Relaxed structures: P42/mnm IrO2(110) on Fm-3m CaTe(100)

2 cells of IrO2(110) on 2 of CaTe(100), with [1-10] along [001]; the film is strained by +0.7% and +0.6% in the plane and −0.1% along its normal. The learned potential PET-MAD placed the film on the substrate, for up to three pairs of terminations. DFT then relaxed up to 6 Å on each side of the interface, with the rest of the substrate held and the rest of the film rigid, and the same atoms of each slab alone.

The strained slab of P42/mnm IrO2(110) alone (16 Ir and 32 O atoms), relaxed in r2SCAN+rVV10:
48
Lattice="4.497 4.497 0 -4.497 4.497 0 0 0 25.6" pbc="T T F"
O -0.474 1.708 6.886
O -2.722 3.956 6.886
Ir -1.599 2.831 8.044
O -0.208 4.221 8.028
Ir -3.847 5.08 8.043
O 1.509 5.937 8.029
O -2.456 6.469 8.028
O -0.74 8.185 8.029
Ir 1.775 3.955 8.124
Ir -0.474 6.203 8.124
O -0.477 1.703 9.266
O -2.726 3.952 9.267
O 1.762 3.941 10.029
O -0.487 6.189 10.029
Ir -0.484 1.697 11.211
O -0.749 3.68 11.215
Ir -2.732 3.945 11.211
Ir 0.641 5.068 11.224
O -2.998 5.928 11.214
O 2.029 6.458 11.21
Ir -1.608 7.317 11.224
O -0.219 8.707 11.21
O 1.763 3.941 12.425
O -0.486 6.19 12.425
O -0.483 1.698 13.175
O -2.732 3.946 13.175
Ir -1.608 2.821 14.39
Ir 1.765 3.947 14.391
O -0.222 4.208 14.409
Ir -3.857 5.069 14.39
O 1.501 5.931 14.379
Ir -0.483 6.196 14.391
O -2.471 6.456 14.409
O -0.747 8.179 14.379
O -0.506 1.674 15.582
O -2.755 3.923 15.582
O 1.787 3.974 16.333
O -0.461 6.223 16.333
Ir -0.455 1.734 17.496
Ir -2.703 3.982 17.496
O -0.725 3.71 17.61
Ir 0.67 5.105 17.58
O -2.973 5.959 17.61
O 2.063 6.498 17.625
Ir -1.579 7.353 17.58
O -0.185 8.747 17.625
O 1.788 3.975 18.718
O -0.46 6.223 18.718
